Relaxed structures from a DFT study of these cases:
- (cyclopentadienyl)tris(dimethylamido)hafnium adsorbed on a full inhibitor layer of hexafluoroacetylacetone (enol) (bound by Hhfac → C5HO2F6* + ½ H2; 2.7 per nm²) on bare Cu(111)
- the reaction HfCp(NMe2)3 → C11H22HfN3* + H* (by C-H scission; HfCp(NMe2)3 = (cyclopentadienyl)tris(dimethylamido)hafnium) at a full inhibitor layer of hexafluoroacetylacetone (enol) (bound by Hhfac → C5HO2F6* + ½ H2; 2.7 per nm²) on bare Cu(111)
- the reaction [C5HF6O2]* + HfCp(NMe2)3 → NMe2* + [C5HF6O2]Hf(C5H5)(NMe2)2* (HfCp(NMe2)3 = (cyclopentadienyl)tris(dimethylamido)hafnium) at a full inhibitor layer of hexafluoroacetylacetone (enol) (bound by Hhfac → C5HO2F6* + ½ H2; 2.7 per nm²) on bare Cu(111)
- the reaction HfCp(NMe2)3 → Hf(C5H5)(NMe2)2* + NMe2* (HfCp(NMe2)3 = (cyclopentadienyl)tris(dimethylamido)hafnium) at a full inhibitor layer of hexafluoroacetylacetone (enol) (bound by Hhfac → C5HO2F6* + ½ H2; 2.7 per nm²) on bare Cu(111)
- (cyclopentadienyl)tris(dimethylamido)hafnium adsorbed on a full inhibitor layer of hexafluoroacetylacetone (enol) (bound by Hhfac → C5HO2F6* + ½ H2; 2.7 per nm²), less one molecule per cell, on bare Cu(111)
- the reaction HfCp(NMe2)3 → C11H22HfN3* + H* (by C-H scission; HfCp(NMe2)3 = (cyclopentadienyl)tris(dimethylamido)hafnium) at a full inhibitor layer of hexafluoroacetylacetone (enol) (bound by Hhfac → C5HO2F6* + ½ H2; 2.7 per nm²), less one molecule per cell, on bare Cu(111)
- the reaction [C5HF6O2]* + HfCp(NMe2)3 → NMe2* + [C5HF6O2]Hf(C5H5)(NMe2)2* (HfCp(NMe2)3 = (cyclopentadienyl)tris(dimethylamido)hafnium) at a full inhibitor layer of hexafluoroacetylacetone (enol) (bound by Hhfac → C5HO2F6* + ½ H2; 2.7 per nm²), less one molecule per cell, on bare Cu(111)
- the reaction HfCp(NMe2)3 → Hf(C5H5)(NMe2)2* + NMe2* (HfCp(NMe2)3 = (cyclopentadienyl)tris(dimethylamido)hafnium) at a full inhibitor layer of hexafluoroacetylacetone (enol) (bound by Hhfac → C5HO2F6* + ½ H2; 2.7 per nm²), less one molecule per cell, on bare Cu(111)

They can include metastable forms and reference structures, such as a clean host or a free molecule. Learned potentials proposed many of the starting structures, and made any amorphous part.

A slab (C26Cu108F18H26HfN3O6), relaxed in r2SCAN+rVV10 with the first 54 atoms held:
188
Lattice="13.0813 0 0 -6.5407 11.3288 0 0 0 27.5" pbc="T T F"
Cu 2.907 0 6
Cu 7.267 0 6
Cu 11.628 0 6
Cu 0.727 1.259 6
Cu 5.087 1.259 6
Cu 9.448 1.259 6
Cu -1.454 2.518 6
Cu 2.907 2.518 6
Cu 7.267 2.518 6
Cu 0.727 3.776 6
Cu 5.087 3.776 6
Cu 9.448 3.776 6
Cu -1.454 5.035 6
Cu 2.907 5.035 6
Cu 7.267 5.035 6
Cu -3.634 6.294 6
Cu 0.727 6.294 6
Cu 5.087 6.294 6
Cu -1.454 7.553 6
Cu 2.907 7.553 6
Cu 7.267 7.553 6
Cu -3.634 8.811 6
Cu 0.727 8.811 6
Cu 5.087 8.811 6
Cu -5.814 10.07 6
Cu -1.453 10.07 6
Cu 2.907 10.07 6
Cu 1.454 0 8.055
Cu 5.814 0 8.055
Cu 10.174 0 8.055
Cu -0.727 1.259 8.055
Cu 3.634 1.259 8.055
Cu 7.994 1.259 8.055
Cu 1.454 2.518 8.055
Cu 5.814 2.518 8.055
Cu 10.174 2.518 8.055
Cu -0.727 3.776 8.055
Cu 3.634 3.776 8.055
Cu 7.994 3.776 8.055
Cu -2.907 5.035 8.055
Cu 1.454 5.035 8.055
Cu 5.814 5.035 8.055
Cu -0.727 6.294 8.055
Cu 3.634 6.294 8.055
Cu 7.994 6.294 8.055
Cu -2.907 7.553 8.055
Cu 1.454 7.553 8.055
Cu 5.814 7.553 8.055
Cu -5.087 8.811 8.055
Cu -0.727 8.811 8.055
Cu 3.634 8.811 8.055
Cu -2.907 10.07 8.055
Cu 1.454 10.07 8.055
Cu 5.814 10.07 8.055
Cu 4.348 0.003 10.083
Cu 6.522 1.249 10.094
Cu 10.897 1.24 10.098
Cu 2.18 1.251 10.093
Cu -0.013 2.511 10.07
Cu 4.353 2.515 10.131
Cu 8.71 2.506 10.061
Cu -2.179 3.782 10.099
Cu 2.165 3.763 10.096
Cu 6.518 3.766 10.111
Cu -0.039 5.032 10.124
Cu 4.364 5.006 10.118
Cu 8.725 5.033 10.114
Cu -2.202 6.272 10.117
Cu 2.177 6.276 10.086
Cu 6.544 6.296 10.117
Cu 4.342 7.543 10.113
Cu 0.014 7.55 10.104
Cu -2.194 8.8 10.057
Cu 2.165 8.784 10.12
Cu 6.549 8.781 10.122
Cu 0.01 10.048 10.1
Cu -4.372 10.062 10.105
Cu 4.371 10.056 10.089
Cu 2.177 11.319 10.071
Cu 6.53 11.307 10.096
Cu 8.715 7.5 10.176
Cu -1.45 7.588 12.029
Cu 7.276 0.011 12.107
Cu 11.59 0.046 12.136
Cu 5.129 1.235 12.124
Cu 0.692 1.28 12.084
Cu 9.43 1.252 12.116
Cu 2.844 2.55 12.132
Cu 7.282 2.496 12.115
Cu 11.617 2.514 12.11
Cu 9.417 3.704 12.066
Cu 0.696 3.763 12.126
Cu 2.896 5.005 12.107
Cu 7.279 5.015 12.112
Cu 0.708 6.27 12.1
Cu 5.09 6.273 12.103
Cu -3.616 8.798 12.095
Cu 5.049 8.764 12.116
Cu -5.785 10.069 12.119
Cu -1.463 10.064 12.059
Cu 2.887 10.078 12.065
Cu -3.663 11.291 12.126
Cu 5.095 3.763 12.243
Cu 2.894 7.533 12.167
Cu 0.73 8.83 12.225
Cu -1.447 5.02 12.254
Cu 9.477 6.221 12.339
Cu 7.274 7.522 12.261
O 3.621 1.122 13.727
O 5.654 10.148 13.716
N -2.369 5.651 13.957
O 2.206 6.763 14.045
H -1.615 7.639 14.057
O 0.446 9.113 14.232
O 5.241 3.497 14.276
O 7.413 7.867 14.284
H 9.735 3.842 14.466
C -1.732 6.743 14.686
C -2.637 4.578 14.861
C 3.802 0.981 14.987
F 4.849 6.451 15
C 5.507 10.065 14.986
F 3.443 11.25 14.953
H 0.75 2.529 15.096
H -1.709 3.943 15.067
H -0.729 6.486 15.062
C 2.642 7.305 15.102
F -2.892 9.948 15.069
C 1.161 9.271 15.248
F -4.73 11.079 15.246
F 7.255 0.272 15.369
C 5.312 2.886 15.358
H 0.492 4.245 15.443
C 7.049 8.197 15.426
F 11.76 1.028 15.475
H -2.353 7.058 15.536
C -3.42 11.078 15.571
C 4.623 11.148 15.582
F 7.546 3.58 15.684
C 2.229 8.49 15.705
C 4.58 1.77 15.805
H 10 4.951 15.819
C 3.756 6.501 15.782
C 6.116 9.169 15.834
C 0.876 3.301 15.868
H 1.944 3.462 16.034
F 3.357 5.23 15.98
C 0.741 10.478 16.106
F 8.299 6.323 16.184
C 6.371 3.436 16.328
C 7.777 7.491 16.58
H 2.724 8.794 16.614
F -0.504 10.289 16.592
H 4.72 1.448 16.825
F 6.033 4.642 16.813
H 5.91 9.247 16.89
F 4.365 10.947 16.888
F -3.337 11.008 16.908
H 9.19 2.123 17.042
F 4.128 6.988 16.977
F -4.278 8.255 17.025
N 0.193 2.946 17.115
H 0.673 0.891 17.166
F 1.541 10.708 17.161
Hf -1.401 4.12 17.252
F 6.593 2.637 17.388
H -1.062 7.895 17.481
H 1.228 7.001 17.63
F 6.991 7.246 17.641
N -0.541 5.867 17.749
C 0.811 1.807 17.753
C 9.714 2.661 17.818
H 1.471 5.253 17.812
H 1.891 1.968 17.856
H 8.632 4.616 17.899
H -2.412 6.844 17.895
C 0.848 6.094 18.112
C -1.352 7.026 18.086
C 9.42 3.978 18.271
H 11.264 1.216 18.46
C 10.799 2.179 18.575
H 0.397 1.65 18.748
H -1.237 7.301 19.144
H 0.951 6.231 19.197
C 10.333 4.303 19.298
C 11.202 3.197 19.474
H -2.708 5.235 19.841
H -1.062 3.141 20.179

A slab (C26Cu108F18H26HfN3O6), relaxed in r2SCAN+rVV10 with the first 54 atoms held:
188
Lattice="13.0813 0 0 -6.5407 11.3288 0 0 0 27.5" pbc="T T F"
Cu 2.907 0 6
Cu 7.267 0 6
Cu 11.628 0 6
Cu 0.727 1.259 6
Cu 5.087 1.259 6
Cu 9.448 1.259 6
Cu -1.454 2.518 6
Cu 2.907 2.518 6
Cu 7.267 2.518 6
Cu 0.727 3.776 6
Cu 5.087 3.776 6
Cu 9.448 3.776 6
Cu -1.454 5.035 6
Cu 2.907 5.035 6
Cu 7.267 5.035 6
Cu -3.634 6.294 6
Cu 0.727 6.294 6
Cu 5.087 6.294 6
Cu -1.454 7.553 6
Cu 2.907 7.553 6
Cu 7.267 7.553 6
Cu -3.634 8.811 6
Cu 0.727 8.811 6
Cu 5.087 8.811 6
Cu -5.814 10.07 6
Cu -1.453 10.07 6
Cu 2.907 10.07 6
Cu 1.454 0 8.055
Cu 5.814 0 8.055
Cu 10.174 0 8.055
Cu -0.727 1.259 8.055
Cu 3.634 1.259 8.055
Cu 7.994 1.259 8.055
Cu 1.454 2.518 8.055
Cu 5.814 2.518 8.055
Cu 10.174 2.518 8.055
Cu -0.727 3.776 8.055
Cu 3.634 3.776 8.055
Cu 7.994 3.776 8.055
Cu -2.907 5.035 8.055
Cu 1.454 5.035 8.055
Cu 5.814 5.035 8.055
Cu -0.727 6.294 8.055
Cu 3.634 6.294 8.055
Cu 7.994 6.294 8.055
Cu -2.907 7.553 8.055
Cu 1.454 7.553 8.055
Cu 5.814 7.553 8.055
Cu -5.087 8.811 8.055
Cu -0.727 8.811 8.055
Cu 3.634 8.811 8.055
Cu -2.907 10.07 8.055
Cu 1.454 10.07 8.055
Cu 5.814 10.07 8.055
Cu 13.067 -0.001 10.104
Cu 6.53 1.246 10.102
Cu 10.913 1.247 10.12
Cu 2.164 1.261 10.142
Cu 4.335 2.502 10.126
Cu 8.706 2.493 10.095
Cu 2.164 3.738 10.131
Cu 10.905 3.736 10.09
Cu 6.54 3.753 10.082
Cu 0.009 5.014 10.097
Cu 4.375 5.019 10.086
Cu 8.721 5.015 10.061
Cu -2.18 6.284 10.057
Cu 2.167 6.286 10.089
Cu 6.532 6.289 10.084
Cu 0.014 7.535 10.132
Cu 4.343 7.536 10.075
Cu 8.717 7.547 10.071
Cu -2.194 8.806 10.066
Cu 2.159 8.806 10.142
Cu 6.516 8.812 10.098
Cu -0.007 10.038 10.103
Cu -4.382 10.067 10.087
Cu -2.188 11.323 10.082
Cu 2.175 11.288 10.114
Cu -0.011 2.528 10.195
Cu 4.313 10.058 10.158
Cu -1.52 5.039 12.034
Cu 2.979 4.994 12.026
Cu 5.06 1.176 12.122
Cu 9.423 1.225 12.077
Cu 7.308 2.497 12.128
Cu 5.1 3.772 12.106
Cu 9.426 3.774 12.087
Cu 7.306 5.045 12.076
Cu 5.168 6.244 12.133
Cu 9.433 6.28 12.077
Cu -1.492 7.55 12.062
Cu 2.853 7.534 12.089
Cu 7.306 7.544 12.099
Cu -3.644 8.797 12.108
Cu 5.112 8.796 12.101
Cu -1.483 10.044 12.109
Cu 7.284 10.036 12.128
Cu -3.63 11.284 12.11
Cu 0.687 11.295 12.097
Cu 5.021 11.286 12.146
Cu 0.751 1.265 12.16
Cu 11.596 2.52 12.241
Cu 0.689 6.296 12.169
Cu 2.933 2.477 12.305
Cu 0.749 3.791 12.283
Cu 0.656 8.789 12.255
Cu 2.793 10.002 12.406
O 4.256 7.493 13.538
O 5.978 2.723 13.731
O 12.889 0.204 13.791
N 0.885 5.143 13.767
H 3.024 5.182 14.007
H -1.658 7.446 14.104
O 11.257 2.695 14.245
H -1.188 5.04 14.223
H -3.176 8.311 14.446
O 3.087 2.388 14.512
C 2.089 5.414 14.548
C 2.312 9.631 14.454
F 7.526 0.281 14.606
F 9.687 0.523 14.608
C -0.22 5.204 14.706
H -3.022 6.587 14.838
C -2.472 7.545 14.844
C 4.26 8.032 14.754
O 1.11 8.904 14.778
C 6.002 3.129 14.948
F 7.589 4.877 14.865
H 2.133 6.466 14.853
F 8.342 2.852 15.014
F -5.156 9.853 14.966
H -1.69 10.201 14.983
C 2.141 11.031 15
C -0.156 0.331 15.061
H -0.263 6.178 15.216
F 6.512 7.47 15.238
C 3.476 9.031 15.183
H 5.287 0.544 15.29
C 11.509 2.332 15.409
C 7.353 3.664 15.415
H -0.093 4.448 15.488
H 2.101 4.806 15.453
C 3.623 2.776 15.564
F 4.98 6.003 15.67
C 5.242 7.335 15.663
C 4.956 3.153 15.833
C -5.798 10.669 15.808
C -1.589 10.952 15.779
C 12.273 1.244 15.858
F 10.337 4.303 16.121
N -1.941 7.894 16.118
H 3.644 9.361 16.203
H -2.592 11.123 16.185
F 2.146 11.108 16.355
Hf -0.042 8.637 16.455
F -4.871 11.306 16.542
F 1.449 2.76 16.576
C 10.904 3.178 16.559
F 7.437 3.805 16.74
H -3.837 8.574 16.742
F 6.569 9.917 16.661
C 2.75 2.858 16.845
H 5.168 3.506 16.831
N -0.656 10.523 16.812
H -0.663 1.153 16.926
F 5.186 7.742 16.936
C -3.005 7.959 17.107
F 9.982 2.468 17.228
H 2.803 7.332 17.163
H 6.535 1.143 17.263
H -3.411 6.961 17.33
H 0.731 5.655 17.398
F -1.23 3.528 17.457
F 2.938 4.027 17.497
F 3.077 1.883 17.71
C 1.885 7.537 17.686
C 6.146 0.245 17.763
C 0.794 6.65 17.811
H -2.653 8.406 18.037
H 5.235 0.542 18.3
C 1.559 8.731 18.373
H 2.182 9.607 18.457
H 0.352 11.263 18.492
C -0.199 7.279 18.592
H -1.154 6.852 18.853
C 0.264 8.567 18.934
H -0.273 9.299 19.517

A slab (C26Cu108F18H26HfN3O6), relaxed in r2SCAN+rVV10 with the first 54 atoms held:
188
Lattice="13.0813 0 0 -6.5407 11.3288 0 0 0 27.5" pbc="T T F"
Cu 2.907 0 6
Cu 7.267 0 6
Cu 11.628 0 6
Cu 0.727 1.259 6
Cu 5.087 1.259 6
Cu 9.448 1.259 6
Cu -1.454 2.518 6
Cu 2.907 2.518 6
Cu 7.267 2.518 6
Cu 0.727 3.776 6
Cu 5.087 3.776 6
Cu 9.448 3.776 6
Cu -1.454 5.035 6
Cu 2.907 5.035 6
Cu 7.267 5.035 6
Cu -3.634 6.294 6
Cu 0.727 6.294 6
Cu 5.087 6.294 6
Cu -1.454 7.553 6
Cu 2.907 7.553 6
Cu 7.267 7.553 6
Cu -3.634 8.811 6
Cu 0.727 8.811 6
Cu 5.087 8.811 6
Cu -5.814 10.07 6
Cu -1.453 10.07 6
Cu 2.907 10.07 6
Cu 1.454 0 8.055
Cu 5.814 0 8.055
Cu 10.174 0 8.055
Cu -0.727 1.259 8.055
Cu 3.634 1.259 8.055
Cu 7.994 1.259 8.055
Cu 1.454 2.518 8.055
Cu 5.814 2.518 8.055
Cu 10.174 2.518 8.055
Cu -0.727 3.776 8.055
Cu 3.634 3.776 8.055
Cu 7.994 3.776 8.055
Cu -2.907 5.035 8.055
Cu 1.454 5.035 8.055
Cu 5.814 5.035 8.055
Cu -0.727 6.294 8.055
Cu 3.634 6.294 8.055
Cu 7.994 6.294 8.055
Cu -2.907 7.553 8.055
Cu 1.454 7.553 8.055
Cu 5.814 7.553 8.055
Cu -5.087 8.811 8.055
Cu -0.727 8.811 8.055
Cu 3.634 8.811 8.055
Cu -2.907 10.07 8.055
Cu 1.454 10.07 8.055
Cu 5.814 10.07 8.055
Cu 6.536 1.248 10.105
Cu 10.911 1.247 10.119
Cu 2.172 1.261 10.133
Cu 4.342 2.506 10.126
Cu 8.705 2.495 10.097
Cu 2.161 3.738 10.128
Cu 10.906 3.736 10.099
Cu 6.541 3.755 10.085
Cu 0.001 5.011 10.092
Cu 4.372 5.023 10.094
Cu 8.721 5.019 10.069
Cu -2.181 6.286 10.07
Cu 2.164 6.289 10.095
Cu 6.522 6.288 10.093
Cu 0.001 7.533 10.128
Cu 4.342 7.537 10.084
Cu 8.714 7.54 10.072
Cu -2.192 8.802 10.066
Cu 2.17 8.796 10.142
Cu 6.527 8.812 10.096
Cu -0.004 10.041 10.089
Cu -4.382 10.066 10.089
Cu 4.315 10.063 10.138
Cu -2.184 11.326 10.078
Cu 2.175 11.287 10.112
Cu 6.529 11.326 10.098
Cu -0.011 2.524 10.179
Cu 2.957 4.991 12.028
Cu 5.075 1.177 12.121
Cu 9.419 1.228 12.08
Cu 0.755 1.269 12.135
Cu 7.31 2.498 12.139
Cu 5.102 3.792 12.109
Cu 9.422 3.775 12.094
Cu -1.537 5.04 12.05
Cu 7.3 5.055 12.079
Cu 9.431 6.294 12.105
Cu 2.869 7.536 12.126
Cu -1.504 7.556 12.103
Cu 7.295 7.551 12.102
Cu -3.643 8.792 12.097
Cu 5.104 8.811 12.074
Cu -5.792 10.035 12.144
Cu -1.471 10.046 12.093
Cu -3.612 11.281 12.101
Cu 0.698 11.287 12.103
Cu 5.023 11.292 12.134
Cu 11.589 2.502 12.243
Cu 0.675 6.291 12.154
Cu 5.148 6.284 12.156
Cu 0.675 8.787 12.19
Cu 2.938 2.485 12.275
Cu 0.719 3.779 12.258
Cu 2.819 9.996 12.377
O -0.005 0.03 13.73
O 5.99 2.761 13.736
N 0.746 5.097 13.741
O 4.081 7.164 13.696
H -1.355 4.985 14.125
H 2.864 5.109 14.056
H -1.818 7.895 14.19
O 11.502 2.473 14.291
O 3.115 2.466 14.363
C 2.486 9.637 14.447
F 9.689 0.603 14.554
C -0.406 5.229 14.627
C 1.924 5.399 14.551
F 7.56 0.166 14.713
C 4.395 7.987 14.681
H 1.981 6.466 14.78
F 6.612 7.153 14.849
H -1.119 9.427 14.758
O 1.399 8.874 14.932
C 0.112 0.125 15.005
C 5.991 3.111 14.97
F 7.693 4.748 14.979
H -0.474 6.242 15.036
C 3.789 9.151 14.994
F -5.25 9.394 15.046
C 2.252 11.02 14.989
F 8.298 2.681 15.132
C -1.785 8.604 15.058
H -2.796 9.017 15.15
F -4.112 11.214 15.256
C 11.694 2.033 15.435
C 3.591 2.786 15.465
C 7.353 3.553 15.501
H -0.313 4.535 15.469
H 1.884 4.854 15.496
C 5.498 7.433 15.551
C -5.285 10.623 15.579
C 4.911 3.139 15.816
H 4.227 9.714 15.812
C 12.479 0.936 15.851
H -2.693 6.368 15.888
F 5.104 6.256 16.101
F 10.394 3.898 16.186
F 1.349 2.835 16.273
N -1.337 7.934 16.252
F 2.364 11.047 16.347
C 11.032 2.807 16.604
F 5.843 8.241 16.563
H 4.985 0.622 16.731
C 2.622 2.785 16.673
C -2.328 6.989 16.715
H 5.087 3.438 16.839
F 7.389 3.669 16.833
Hf 0.451 8.726 16.766
H -2.184 10.301 16.81
H -0.432 0.827 16.913
H 2.908 6.716 16.857
F -5.324 10.497 16.908
H -3.201 7.508 17.136
F 10.156 2.029 17.258
C -1.545 11.021 17.315
F 2.765 1.678 17.42
H 0.535 5.599 17.437
F -1.126 3.202 17.51
F 2.836 3.837 17.487
H -1.915 6.329 17.477
N -0.192 10.526 17.481
C 2.183 7.09 17.56
H 7.152 1.112 17.88
C 0.939 6.502 17.87
C 7.074 0.116 18.338
C 2.317 8.267 18.34
H 3.161 8.942 18.324
H -2.006 11.247 18.287
H 1.548 11.105 18.542
C 0.305 7.31 18.846
C 1.161 8.389 19.147
H 6.556 0.242 19.302
H -0.667 7.139 19.283
H 0.953 9.183 19.846

A slab (C15Cu108F18H3O6), relaxed in r2SCAN+rVV10 with the first 54 atoms held:
150
Lattice="13.0813 0 0 -6.5407 11.3288 0 0 0 25" pbc="T T F"
Cu 2.907 0 6
Cu 7.267 0 6
Cu 11.628 0 6
Cu 0.727 1.259 6
Cu 5.087 1.259 6
Cu 9.448 1.259 6
Cu -1.454 2.518 6
Cu 2.907 2.518 6
Cu 7.267 2.518 6
Cu 0.727 3.776 6
Cu 5.087 3.776 6
Cu 9.448 3.776 6
Cu -1.454 5.035 6
Cu 2.907 5.035 6
Cu 7.267 5.035 6
Cu -3.634 6.294 6
Cu 0.727 6.294 6
Cu 5.087 6.294 6
Cu -1.454 7.553 6
Cu 2.907 7.553 6
Cu 7.267 7.553 6
Cu -3.634 8.811 6
Cu 0.727 8.811 6
Cu 5.087 8.811 6
Cu -5.814 10.07 6
Cu -1.453 10.07 6
Cu 2.907 10.07 6
Cu 1.454 0 8.056
Cu 5.814 0 8.056
Cu 10.174 0 8.056
Cu -0.727 1.259 8.056
Cu 3.634 1.259 8.056
Cu 7.994 1.259 8.056
Cu 1.454 2.518 8.056
Cu 5.814 2.518 8.056
Cu 10.174 2.518 8.056
Cu -0.727 3.776 8.056
Cu 3.634 3.776 8.056
Cu 7.994 3.776 8.056
Cu -2.907 5.035 8.056
Cu 1.454 5.035 8.056
Cu 5.814 5.035 8.056
Cu -0.727 6.294 8.056
Cu 3.634 6.294 8.056
Cu 7.994 6.294 8.056
Cu -2.907 7.553 8.056
Cu 1.454 7.553 8.056
Cu 5.814 7.553 8.056
Cu -5.087 8.811 8.056
Cu -0.727 8.811 8.056
Cu 3.634 8.811 8.056
Cu -2.907 10.07 8.056
Cu 1.454 10.07 8.056
Cu 5.814 10.07 8.056
Cu 2.172 1.252 10.114
Cu 6.533 1.257 10.102
Cu 10.908 1.25 10.12
Cu -0.02 2.494 10.116
Cu 4.354 2.507 10.104
Cu 8.709 2.509 10.104
Cu 2.178 3.764 10.095
Cu 6.535 3.763 10.1
Cu 10.905 3.752 10.11
Cu -0.006 5.027 10.078
Cu 4.353 5.026 10.14
Cu 8.719 5.03 10.08
Cu -2.184 6.282 10.085
Cu 2.178 6.285 10.134
Cu 6.512 6.285 10.108
Cu -0.011 7.546 10.089
Cu 4.341 7.522 10.134
Cu 8.718 7.535 10.083
Cu -2.189 8.798 10.085
Cu 2.18 8.779 10.113
Cu 6.535 8.805 10.095
Cu -4.377 10.055 10.099
Cu -0.005 10.055 10.084
Cu 4.352 10.066 10.094
Cu -2.177 11.32 10.094
Cu 2.169 11.315 10.076
Cu 6.532 11.309 10.104
Cu 5.07 1.175 12.132
Cu 9.411 1.228 12.1
Cu 0.729 1.261 12.126
Cu 2.882 2.459 12.14
Cu 0.672 3.787 12.089
Cu 5.096 3.798 12.101
Cu 9.434 3.789 12.112
Cu -1.474 5.049 12.125
Cu 2.851 5.035 12.144
Cu 7.309 5.047 12.095
Cu -3.627 6.291 12.123
Cu 0.671 6.286 12.111
Cu -1.47 7.543 12.134
Cu 7.29 7.555 12.103
Cu -3.623 8.783 12.128
Cu 0.692 8.797 12.121
Cu 5.091 8.808 12.084
Cu -1.457 10.032 12.13
Cu 2.886 10.064 12.104
Cu -3.618 11.282 12.108
Cu 0.724 11.282 12.109
Cu 5.033 11.294 12.146
Cu 7.317 2.498 12.156
Cu 11.608 2.524 12.205
Cu 5.097 6.304 12.232
Cu 2.88 7.556 12.234
Cu 7.29 10.021 12.162
O 5.765 2.591 13.683
O -0.009 0.061 13.761
O 3.133 3.621 13.846
O 11.237 2.321 14.164
O 5.367 5.93 14.196
O 2.895 7.456 14.226
C 0.234 0.357 14.987
C 5.643 2.606 14.961
F 3.377 10.467 15.046
F 2.563 0.03 15.125
C 3.404 3.586 15.079
F 7.948 6.485 15.074
C 5.594 6.729 15.148
C 3.55 8.098 15.082
F 7.98 2.681 15.23
F -5.228 9.591 15.241
C 11.704 2.201 15.312
F 7.014 0.752 15.422
F 1.236 4.513 15.361
F 1.556 9.35 15.424
C 4.825 7.807 15.58
C -5.154 10.881 15.595
C 6.876 2.066 15.683
C 4.552 3.057 15.677
C 2.866 9.361 15.651
C -0.375 1.318 15.763
F 10.463 4.159 15.832
C 6.894 6.42 15.909
C 2.36 4.216 16.015
C 11.076 3.115 16.385
F 6.852 5.168 16.401
H 5.204 8.41 16.39
F 2.834 5.345 16.569
H -0.063 1.404 16.794
H 4.613 3.054 16.756
F 7.131 7.25 16.929
F -5.111 10.944 16.927
F 6.819 2.221 17.006
F 2.051 3.374 17.018
F 3.069 9.508 16.966
F 10.172 2.424 17.103
F -1.079 3.578 17.242
